Relaxed structures from a DFT study of these cases:
- an O vacancy with added NH near the interface of amorphous HfO2 on amorphous In3GaZn2O8
- an O vacancy near the interface of amorphous HfO2 on amorphous In3GaZn2O8

They can include metastable forms and reference structures, such as a clean host or a free molecule. Learned potentials proposed many of the starting structures, and made any amorphous part.

A periodic cell (Ga10HHf40In30NO159Zn20, charge +4, net moment 2 μB), relaxed in r2SCAN:
261
Lattice="11 0 0 0 11 0 0 0 26.6804" pbc="T T T"
O 4.319 5.782 0.333
In 1.715 9.305 0.29
O 5.088 0.018 0.509
Ga 0.832 4.124 0.749
O 3.467 8.299 0.73
O 10.495 5.426 0.889
In 9.629 1.864 0.966
Zn 5.067 1.901 1.058
O 0.395 7.823 1.135
O 6.972 5.335 1.427
Zn 6.901 7.438 1.43
O 7.418 9.672 1.479
O 8.851 7.37 1.598
In 9.62 9.415 1.811
O 0.558 2.657 1.906
O 0.704 10.244 1.931
In 1.855 0.996 2.042
O 1.925 5.067 2.017
In 4.843 9.535 1.981
In 3.652 6.523 2.132
Zn 7.225 0.431 2.281
In 8.862 5.283 2.309
O 3.555 2.207 2.371
Ga 0.726 6.49 2.41
O 9.236 0.427 2.481
O 6.375 2.271 2.534
Zn 5.915 4.127 2.452
O 9.111 3.22 2.739
O 5.378 7.632 2.765
O 3.135 10.455 2.96
Zn 3.009 3.809 3.313
O 2.113 7.357 3.31
O 4.584 5.027 3.477
O 5.801 10.717 3.538
O 10.512 5.889 3.659
In 1.562 9.272 3.731
Zn 4.317 0.946 3.751
Zn 7.749 2.426 3.945
In 10.961 3.462 3.942
O 10.284 9.099 3.908
O 0.7 1.321 4.209
O 7.89 5.62 4.223
In 9.98 0.151 4.51
In 5.787 6.565 4.639
In 9.251 7.375 4.656
O 8.029 0.679 4.926
O 1.848 3.838 4.861
O 7.291 8.07 4.9
In 6.661 9.931 5.292
O 3.558 1.471 5.398
O 9.767 3.634 5.627
O 7.042 3.071 5.657
O 3.875 6.878 5.715
Ga 8.067 4.637 5.824
O 1.884 9.217 5.794
In 1.574 1.447 6.139
In 2.639 5.235 6.207
O 6.294 5.463 6.338
O 4.752 9.745 6.312
O 10.753 0.111 6.503
O 9.898 7.955 6.547
Ga 3.417 8.456 6.501
Ga 4.274 0.48 6.765
Zn 5.471 3.556 6.795
In 7.643 1.41 6.915
Zn 0.307 9.212 6.915
O 7.487 10.337 7.179
O 5.589 1.558 7.424
O 8.784 5.319 7.435
O 0.975 5.525 7.376
O 3.82 4.172 7.506
In 10.527 3.984 7.63
O 2.751 0.495 7.784
O 0.849 2.334 7.933
Ga 9.121 7.069 7.905
O 9.07 2.292 8.088
Zn 6.424 6.024 8.125
O 2.992 8.14 8.326
In 10.381 0.587 8.537
O 7.519 7.559 8.738
O 6.377 4.068 8.797
O 0.569 9.73 8.844
Zn 1.292 6.526 8.954
In 7.04 9.703 9.061
Zn 2.159 2.068 9.345
O 10.359 6.983 9.276
In 2.663 10.044 9.286
Zn 5.403 1.228 9.4
In 4.399 4.399 9.544
O 4.881 10.296 9.629
O 7.27 1.042 9.709
In 8.033 3.309 9.693
O 9.126 9.947 9.685
O 10.013 4.22 9.813
O 5.322 6.39 9.824
O 4.039 2.412 9.927
O 2.688 5.544 10.091
Ga 10.582 8.741 10.229
In 3.608 7.438 10.276
O 10.436 1.173 10.518
O 2.35 0.449 10.744
O 1.363 7.772 10.658
Ga 9.799 5.881 10.816
In 7.03 7.089 10.926
O 6.666 9.106 11.143
In 8.563 0.379 11.202
O 1.684 2.946 11.15
O 8.029 5.282 11.288
O 9.215 7.656 11.357
O 8.536 2.568 11.645
In 10.643 3.025 11.595
Ga 5.114 10.039 11.605
O 3.591 8.924 11.717
Zn 0.785 0.361 11.828
In 3.574 1.894 11.95
In 2.083 4.804 11.984
O 0 9.597 12.035
O 4.104 4.027 12.193
O 10.949 5.194 12.155
O 5.391 0.802 12.266
H 7.948 2.819 12.373
In 1.623 8.231 12.693
O 5.956 6.426 12.87
O 10.873 1.519 13.147
In 9.366 8.774 13.118
O 8.179 10.672 13.098
Zn 7.777 5.484 13.271
O 2.894 6.399 13.318
Ga 4.565 5.328 13.364
O 2.673 0.951 13.617
O 6.88 2.616 13.567
O 5.322 9.797 13.693
O 10.948 7.399 13.816
N 6.519 3.753 13.895
O 1.342 3.894 13.905
Zn 6.034 8.024 14.028
O 7.947 7.639 14.07
Hf 6.406 0.454 14.23
O 9.183 4.696 14.348
Zn 3.442 10.269 14.292
Hf 0.072 5.494 14.372
Zn 9.766 0.812 14.65
Hf 1.251 2.022 14.688
O 2.292 8.681 14.666
O 4.416 5.213 15.22
O 8.088 0.491 15.428
O 0.447 10.996 15.408
O 5.144 2.04 15.477
Hf 3.151 6.999 15.494
O 10.477 2.579 15.613
Zn 8.538 6.886 15.672
O 4.969 7.918 15.682
O 1.55 5.806 15.912
Hf 5.8 3.941 16.11
O 7.145 5.463 16.198
O 3.075 10.595 16.228
O 5.846 10.721 16.154
O 2.511 2.398 16.283
O 10.089 5.958 16.272
O 7.509 2.828 16.426
Hf 9.215 3.94 16.412
Hf 1.268 9.739 16.679
Hf 4.247 0.978 16.937
O 7.603 7.872 17.098
Hf 5.782 8.938 17.217
Hf 7.792 0.953 17.349
O 2.475 7.839 17.321
O 10.748 8.302 17.378
O 0.013 4.13 17.675
Hf 0.643 6.436 17.695
O 9.446 10.682 17.711
Hf 1.851 3.344 17.912
O 5.573 4.373 18.1
O 8.507 4.681 18.239
Hf 7.027 6.057 18.192
O 5.943 1.312 18.325
O 9.244 2.088 18.275
Hf 9.013 8.816 18.414
O 1.292 10.697 18.445
O 5.292 7.364 18.457
O 4.448 9.975 18.463
O 7.184 9.995 18.526
O 3.459 2.083 18.613
O 2.153 5.171 18.726
O 0.933 2.093 19.143
Hf 10.465 0.581 19.267
Hf 3.56 8.18 19.43
Hf 9.941 3.712 19.492
O 10.639 5.952 19.506
O 8.222 7.166 19.479
Hf 5.247 2.931 19.585
O 1.493 7.759 19.767
O 9.992 9.486 20.035
Hf 2.498 0.75 20.072
Hf 5.894 10.662 20.053
O 6.92 2.752 20.484
O 4.57 1.122 20.685
O 9.83 1.964 20.725
O 8.672 4.604 20.75
Hf 1.49 5.802 20.669
O 3.618 6.589 20.659
O 2.724 9.785 20.724
O 5.055 9.048 20.891
O 0.659 0.219 21.001
O 0.452 4.02 21.006
O 4.363 3.821 21.136
Hf 9.259 6.438 21.156
Hf 0.709 9.117 21.236
O 7.339 10.745 21.352
O 2.325 1.993 21.679
O 0.085 7.03 21.893
Hf 0.323 2.179 22.114
Hf 7.507 3.658 22.141
O 8.036 7.711 22.108
O 6.373 5.352 22.346
Hf 4.35 5.607 22.323
O 2.214 5.679 22.546
Hf 3.893 9.208 22.635
Hf 4.154 2.216 22.699
Hf 8.219 9.629 22.676
O 1.969 8.613 22.825
O 10.232 9.463 22.804
O 4.209 0.108 23.1
O 8.783 5.39 23.095
O 6.197 2.437 23.236
O 8.93 2.671 23.298
O 4.806 7.46 23.283
O 4.01 4.092 23.633
O 0.615 0.723 23.73
O 0.467 3.304 23.811
Hf 7.227 6.701 23.833
Hf 1.323 6.924 23.859
O 8.632 0 24.251
O 7.264 8.754 24.252
O 3.223 1.885 24.564
Hf 9.75 4.235 24.563
Hf 7.527 1.755 24.71
Hf 10.509 10.296 24.72
O 6.132 0.258 24.919
O 10.897 5.962 24.898
O 3.739 9.259 24.852
O 5.718 5.835 24.977
O 2.803 6.346 25.025
O 0.588 8.547 25.248
Hf 4.128 0.169 25.287
Hf 1.185 1.929 25.295
O 8.035 3.582 25.477
O 8.363 6.373 25.502
Hf 3.862 4.348 25.62
Hf 4.461 7.435 25.632
Hf 7.269 9.945 26.096
O 10.857 0.599 26.22
O 10.595 3.148 26.187
O 9.282 9.204 26.22
O 5.305 3.174 26.333
O 2.163 3.556 26.288
Zn 6.755 4.754 26.295
Hf 10.01 7.165 26.367
O 2.392 0.361 26.518
O 6.054 8.311 26.534
O 7.927 1.015 26.649

A periodic cell (Ga10HHf40In30NO159Zn20, charge +2), relaxed in r2SCAN:
261
Lattice="11 0 0 0 11 0 0 0 26.6804" pbc="T T T"
O 4.337 5.782 0.319
In 1.725 9.305 0.287
O 5.089 0.024 0.512
Ga 0.845 4.121 0.745
O 3.481 8.304 0.721
O 10.504 5.424 0.888
In 9.638 1.864 0.97
Zn 5.08 1.902 1.073
O 0.405 7.823 1.128
O 6.993 5.336 1.426
Zn 6.912 7.438 1.427
O 7.421 9.679 1.479
O 8.861 7.374 1.595
In 9.631 9.416 1.811
O 0.577 2.656 1.911
O 0.717 10.241 1.932
O 1.941 5.078 1.994
In 4.855 9.542 1.985
In 1.867 0.992 2.054
In 3.668 6.528 2.116
Zn 7.233 0.428 2.311
In 8.88 5.285 2.321
O 3.572 2.196 2.397
Ga 0.74 6.493 2.405
O 9.243 0.427 2.49
O 6.408 2.279 2.533
Zn 5.943 4.133 2.466
O 9.128 3.219 2.751
O 5.387 7.637 2.759
O 3.139 10.445 2.971
Zn 3.03 3.821 3.305
O 2.13 7.364 3.294
O 4.602 5.04 3.465
O 5.803 10.721 3.558
O 10.521 5.913 3.655
Zn 4.301 0.925 3.799
In 1.568 9.266 3.756
O 10.292 9.104 3.906
Zn 7.761 2.434 3.976
In 10.981 3.447 3.965
O 0.706 1.31 4.23
O 7.897 5.629 4.225
In 9.971 0.149 4.529
In 5.782 6.586 4.656
In 9.25 7.382 4.663
O 1.863 3.894 4.826
O 7.291 8.097 4.875
O 8.027 0.689 4.96
In 6.657 9.945 5.335
O 3.535 1.419 5.444
O 9.784 3.655 5.633
O 7.052 3.083 5.681
O 3.869 6.893 5.727
Ga 8.076 4.65 5.839
O 1.875 9.192 5.82
In 1.563 1.353 6.188
In 2.634 5.245 6.225
O 6.311 5.488 6.343
O 4.747 9.723 6.335
O 10.732 0.099 6.517
O 9.886 7.976 6.544
Ga 3.406 8.445 6.576
Ga 4.263 0.448 6.838
Zn 5.492 3.57 6.851
In 7.629 1.429 6.979
Zn 0.303 9.21 6.957
O 7.476 10.353 7.22
O 5.571 1.56 7.437
O 8.806 5.34 7.428
O 0.995 5.553 7.416
O 3.825 4.197 7.511
In 10.547 4.008 7.659
O 2.72 0.393 7.813
O 0.858 2.33 7.93
Ga 9.118 7.088 7.915
O 9.088 2.328 8.093
Zn 6.43 6.037 8.146
O 2.969 8.093 8.396
In 10.357 0.607 8.563
O 7.529 7.568 8.745
O 6.376 4.069 8.791
O 0.53 9.756 8.863
Zn 1.351 6.628 8.971
In 7.038 9.665 9.101
O 10.38 7.037 9.258
Zn 5.398 1.234 9.45
Zn 2.108 2.072 9.385
In 2.638 9.982 9.392
In 4.38 4.414 9.559
O 4.899 10.297 9.586
O 7.276 1.186 9.714
O 9.087 10.037 9.724
In 8.046 3.357 9.753
O 10.056 4.26 9.806
O 5.327 6.389 9.781
O 3.998 2.42 9.887
O 2.677 5.583 10.156
Ga 10.531 8.79 10.257
O 10.436 1.249 10.528
In 3.666 7.394 10.46
O 2.292 0.487 10.735
O 1.311 7.858 10.705
Ga 9.838 5.941 10.786
In 6.977 7.056 11.06
O 6.626 9.079 11.148
In 8.554 0.556 11.224
O 1.672 2.986 11.191
O 8.045 5.298 11.179
O 9.187 7.686 11.342
In 10.629 3.075 11.641
Ga 5.091 10.03 11.593
O 3.496 9.031 11.667
O 8.473 2.741 11.787
Zn 0.756 0.399 11.858
In 3.559 1.904 11.933
O 5.346 0.779 12.138
O 4.103 4.032 12.135
In 2.122 4.821 12.076
O 10.885 9.674 12.053
O 10.933 5.253 12.164
H 7.225 2.532 12.592
O 5.445 6.679 12.604
In 1.429 8.292 12.764
Zn 8.212 4.499 12.954
O 8.055 10.751 13.033
In 9.195 8.848 13.096
O 10.838 1.532 13.179
O 6.518 2.536 13.331
Ga 5.105 5.005 13.301
O 2.283 6.419 13.491
O 2.653 0.965 13.602
O 5.25 9.859 13.685
O 1.312 3.865 13.938
N 6.586 3.906 13.877
O 10.732 7.543 13.925
Zn 5.877 8.02 13.963
O 7.766 7.818 14.094
Hf 6.385 0.499 14.195
Zn 3.404 10.283 14.284
O 9.432 4.619 14.393
Hf 0.205 5.636 14.386
Zn 9.786 0.797 14.708
Hf 1.248 2.024 14.701
O 2.257 8.713 14.708
O 4.444 5.249 15.092
O 8.084 0.451 15.4
Hf 3.153 6.915 15.403
O 0.466 10.942 15.382
O 5.159 2.04 15.46
Zn 8.534 6.844 15.48
O 10.505 2.46 15.733
O 4.912 7.935 15.674
Hf 5.904 3.917 15.946
O 1.605 5.736 16.015
O 7.241 5.451 16.163
O 3.093 10.622 16.236
O 5.864 10.739 16.17
O 2.542 2.402 16.277
O 10.118 6.008 16.275
O 7.58 2.804 16.411
Hf 9.292 3.941 16.394
Hf 1.308 9.703 16.636
Hf 4.275 0.99 16.927
O 7.627 7.86 17.057
Hf 5.811 8.918 17.166
Hf 7.809 0.932 17.323
O 2.5 7.808 17.324
O 10.787 8.313 17.396
O 0.025 4.127 17.692
Hf 0.662 6.457 17.716
O 9.469 10.668 17.68
Hf 1.867 3.345 17.895
O 5.638 4.372 18.056
Hf 7.062 6.022 18.125
O 8.541 4.654 18.24
O 5.969 1.312 18.331
O 9.241 2.044 18.329
O 5.317 7.36 18.433
Hf 9.017 8.797 18.367
O 1.321 10.684 18.438
O 4.471 9.956 18.458
O 7.208 9.989 18.514
O 3.481 2.092 18.611
O 2.175 5.143 18.766
O 0.949 2.085 19.132
Hf 10.488 0.553 19.245
Hf 3.577 8.158 19.365
Hf 5.281 2.958 19.528
Hf 9.953 3.679 19.49
O 10.659 5.936 19.523
O 8.249 7.149 19.453
O 1.497 7.736 19.754
Hf 2.521 0.729 20.035
O 10.003 9.469 20.017
Hf 5.912 10.656 20.025
O 6.93 2.766 20.482
O 4.59 1.112 20.671
O 9.86 1.935 20.743
Hf 1.503 5.783 20.666
O 3.631 6.597 20.654
O 2.746 9.759 20.702
O 8.712 4.588 20.77
O 5.088 9.046 20.888
O 0.691 0.201 20.991
O 0.474 3.999 21.016
O 4.388 3.816 21.117
Hf 9.271 6.437 21.122
Hf 0.724 9.103 21.206
O 7.352 10.748 21.345
O 2.351 1.977 21.659
O 0.09 7.024 21.898
Hf 0.359 2.163 22.094
Hf 7.513 3.658 22.135
O 8.051 7.707 22.099
O 6.387 5.356 22.335
Hf 4.363 5.597 22.293
O 2.232 5.673 22.548
Hf 3.911 9.2 22.596
Hf 4.173 2.203 22.664
Hf 8.232 9.627 22.657
O 1.981 8.608 22.812
O 10.244 9.467 22.795
O 4.226 0.097 23.09
O 8.786 5.385 23.11
O 6.208 2.434 23.241
O 8.924 2.668 23.309
O 4.815 7.453 23.28
O 4.025 4.085 23.617
O 0.64 0.709 23.731
O 0.47 3.285 23.809
Hf 7.241 6.701 23.82
Hf 1.331 6.926 23.842
O 7.278 8.755 24.244
O 8.64 10.997 24.247
O 3.234 1.877 24.547
Hf 9.761 4.226 24.554
Hf 7.538 1.757 24.708
Hf 10.52 10.294 24.706
O 3.748 9.257 24.844
O 6.143 0.256 24.923
O 10.906 5.959 24.893
O 5.734 5.829 24.969
O 2.809 6.348 25.024
O 0.596 8.546 25.243
Hf 4.138 0.166 25.273
Hf 1.199 1.922 25.29
O 8.055 3.577 25.497
O 8.367 6.387 25.506
Hf 3.877 4.347 25.602
Hf 4.473 7.436 25.612
Hf 7.283 9.944 26.091
O 10.865 0.597 26.215
O 10.612 3.146 26.192
O 9.293 9.204 26.221
O 5.311 3.173 26.337
O 2.18 3.554 26.281
Zn 6.767 4.758 26.294
Hf 10.02 7.162 26.362
O 2.404 0.361 26.516
O 6.066 8.31 26.527
O 7.944 1.01 26.646

A periodic cell (Ga10HHf40In30NO159Zn20, charge +3, net moment 1 μB), relaxed in r2SCAN:
261
Lattice="11 0 0 0 11 0 0 0 26.6804" pbc="T T T"
O 4.323 5.775 0.33
In 1.716 9.3 0.287
O 5.08 0.024 0.514
Ga 0.841 4.121 0.749
O 3.469 8.296 0.728
O 10.502 5.424 0.894
In 9.634 1.864 0.969
Zn 5.064 1.906 1.06
O 0.395 7.824 1.137
O 6.977 5.338 1.43
Zn 6.905 7.441 1.43
O 7.419 9.668 1.476
O 8.855 7.369 1.602
In 9.621 9.415 1.812
O 0.563 2.657 1.911
O 0.707 10.245 1.93
In 1.859 0.995 2.042
O 1.93 5.069 2.015
In 4.845 9.537 1.98
In 3.655 6.523 2.127
Zn 7.226 0.44 2.261
In 8.865 5.285 2.317
O 3.555 2.21 2.376
Ga 0.728 6.489 2.408
O 9.236 0.427 2.485
O 6.38 2.28 2.534
Zn 5.919 4.134 2.458
O 9.112 3.222 2.747
O 5.378 7.635 2.763
O 3.135 10.454 2.963
Zn 3.014 3.812 3.323
O 2.115 7.36 3.303
O 4.587 5.033 3.479
O 5.807 10.727 3.529
O 10.514 5.898 3.662
In 1.559 9.272 3.733
Zn 4.317 0.945 3.757
O 10.283 9.105 3.91
Zn 7.743 2.433 3.961
In 10.962 3.464 3.953
O 0.694 1.327 4.218
O 7.89 5.629 4.23
In 9.972 0.156 4.52
In 5.785 6.58 4.646
In 9.25 7.381 4.662
O 8.027 0.699 4.945
O 1.848 3.861 4.861
O 7.291 8.089 4.882
In 6.664 9.948 5.292
O 3.552 1.476 5.396
O 9.767 3.656 5.633
O 7.039 3.087 5.673
O 3.869 6.894 5.711
Ga 8.062 4.651 5.84
O 1.871 9.214 5.794
In 1.571 1.434 6.149
In 2.633 5.253 6.22
O 4.747 9.755 6.291
O 6.297 5.492 6.35
O 10.745 0.113 6.51
Ga 3.412 8.47 6.507
O 9.887 7.967 6.554
Ga 4.27 0.486 6.77
Zn 5.47 3.574 6.821
Zn 0.305 9.216 6.935
In 7.63 1.423 6.952
O 7.482 10.345 7.179
O 5.573 1.572 7.426
O 8.78 5.333 7.45
O 0.962 5.548 7.379
O 3.821 4.211 7.519
In 10.527 3.996 7.639
O 2.737 0.475 7.766
O 0.852 2.344 7.932
Ga 9.092 7.092 7.912
O 9.071 2.321 8.097
Zn 6.406 6.038 8.151
O 2.987 8.155 8.327
In 10.379 0.603 8.542
O 7.496 7.582 8.743
O 6.361 4.072 8.787
O 0.567 9.744 8.856
Zn 1.262 6.525 8.976
In 7.024 9.721 9.068
O 10.325 7.019 9.287
In 2.667 10.058 9.304
Zn 5.392 1.249 9.422
Zn 2.127 2.095 9.374
In 4.394 4.413 9.573
O 4.876 10.313 9.597
O 7.268 1.056 9.657
In 8.037 3.368 9.708
O 9.12 9.965 9.694
O 10.051 4.236 9.816
O 4.014 2.429 9.915
O 5.321 6.398 9.858
O 2.668 5.55 10.093
Ga 10.571 8.767 10.244
In 3.591 7.436 10.269
O 10.435 1.209 10.514
O 2.329 0.487 10.73
O 1.324 7.758 10.666
Ga 9.809 5.91 10.815
In 7.031 7.125 10.973
O 8.02 5.281 11.143
O 6.644 9.139 11.143
In 8.549 0.443 11.175
O 1.679 2.975 11.182
O 9.184 7.659 11.414
In 10.621 3.049 11.615
O 3.537 8.973 11.645
Ga 5.087 10.063 11.602
O 8.476 2.626 11.673
Zn 0.783 0.388 11.835
In 3.574 1.927 11.955
In 2.095 4.83 12.016
O 10.998 9.62 12.032
O 5.37 0.826 12.192
O 4.139 4.08 12.157
O 10.94 5.215 12.159
H 7.799 2.602 12.434
In 1.62 8.248 12.691
O 6.061 6.479 12.895
O 10.86 1.537 13.14
Zn 7.72 5.003 13.053
In 9.367 8.84 13.145
O 8.172 10.772 13.064
Ga 4.658 5.361 13.342
O 2.95 6.439 13.289
O 2.64 0.982 13.605
O 6.886 2.467 13.562
O 5.262 9.847 13.659
O 10.95 7.43 13.813
N 6.553 3.704 13.933
O 1.33 3.924 13.911
Zn 6.054 8.1 14.016
Hf 6.442 0.48 14.222
O 9.171 4.787 14.337
Zn 3.424 10.311 14.292
Hf 0.059 5.533 14.375
O 7.938 8.125 14.355
Zn 9.743 0.833 14.627
Hf 1.229 2.048 14.697
O 2.29 8.697 14.663
O 4.431 5.233 15.192
O 0.442 0.018 15.408
O 8.107 0.433 15.447
O 5.103 1.997 15.496
Zn 8.472 6.81 15.54
Hf 3.168 7.009 15.475
O 10.423 2.596 15.573
O 4.975 7.929 15.667
O 1.55 5.838 15.893
Hf 5.8 3.878 16.001
O 7.19 5.4 16.195
O 3.058 10.6 16.23
O 5.869 10.705 16.178
O 2.469 2.417 16.286
O 10.073 5.966 16.279
Hf 9.181 3.954 16.401
O 7.51 2.78 16.451
Hf 1.253 9.741 16.665
Hf 4.28 0.915 16.966
O 7.607 7.797 17.128
Hf 5.829 8.898 17.203
O 2.497 7.838 17.323
Hf 7.811 0.911 17.352
O 10.773 8.29 17.382
O 0.017 4.102 17.661
Hf 0.644 6.424 17.677
O 9.47 10.637 17.716
Hf 1.858 3.326 17.93
O 5.59 4.348 18.092
Hf 7.022 5.999 18.175
O 9.259 2.036 18.301
O 8.515 4.635 18.261
O 5.968 1.273 18.362
O 5.285 7.342 18.443
Hf 9.016 8.764 18.399
O 4.467 9.959 18.451
O 7.209 9.959 18.534
O 1.3 10.677 18.45
O 3.472 2.055 18.612
O 2.156 5.168 18.717
O 0.938 2.068 19.157
Hf 10.472 0.541 19.274
Hf 3.564 8.163 19.391
Hf 9.956 3.674 19.485
O 10.647 5.935 19.503
O 8.219 7.122 19.492
Hf 5.268 2.926 19.557
O 1.496 7.746 19.765
O 9.993 9.442 20.04
Hf 5.909 10.648 20.045
Hf 2.511 0.727 20.068
O 6.929 2.757 20.489
O 3.62 6.578 20.645
O 4.58 1.1 20.69
O 9.844 1.936 20.742
Hf 1.496 5.791 20.656
O 2.736 9.763 20.718
O 8.722 4.568 20.78
O 5.069 9.034 20.887
O 0.673 0.193 21.008
O 0.481 3.996 20.996
O 4.371 3.802 21.125
Hf 9.264 6.421 21.14
Hf 0.716 9.094 21.227
O 7.351 10.739 21.353
O 2.338 1.972 21.678
O 0.088 7.015 21.893
Hf 0.343 2.165 22.105
Hf 7.511 3.65 22.143
O 8.051 7.698 22.115
O 6.379 5.346 22.335
Hf 4.353 5.591 22.297
O 2.222 5.67 22.54
Hf 3.903 9.194 22.616
Hf 4.167 2.201 22.684
Hf 8.229 9.617 22.672
O 1.977 8.599 22.823
O 10.239 9.455 22.81
O 4.218 0.092 23.1
O 8.776 5.376 23.114
O 6.202 2.429 23.246
O 8.923 2.66 23.316
O 4.808 7.445 23.279
O 4.016 4.083 23.622
O 0.626 0.712 23.734
O 0.467 3.292 23.808
Hf 7.229 6.693 23.827
Hf 1.326 6.912 23.848
O 7.264 8.747 24.25
O 8.632 10.989 24.259
O 3.23 1.876 24.558
Hf 9.754 4.223 24.563
Hf 7.529 1.752 24.718
Hf 10.514 10.29 24.717
O 6.136 0.251 24.927
O 10.898 5.955 24.897
O 3.742 9.249 24.85
O 5.723 5.824 24.977
O 2.804 6.336 25.024
O 0.591 8.54 25.248
Hf 4.131 0.16 25.281
Hf 1.192 1.922 25.293
O 8.05 3.571 25.503
O 8.36 6.379 25.51
Hf 3.871 4.342 25.608
Hf 4.463 7.427 25.623
Hf 7.277 9.934 26.09
O 10.858 0.598 26.221
O 10.608 3.146 26.192
O 9.288 9.198 26.222
O 5.314 3.17 26.328
O 2.174 3.551 26.287
Zn 6.764 4.756 26.298
Hf 10.014 7.159 26.365
O 2.393 0.356 26.515
O 6.054 8.308 26.532
O 7.93 1.006 26.661
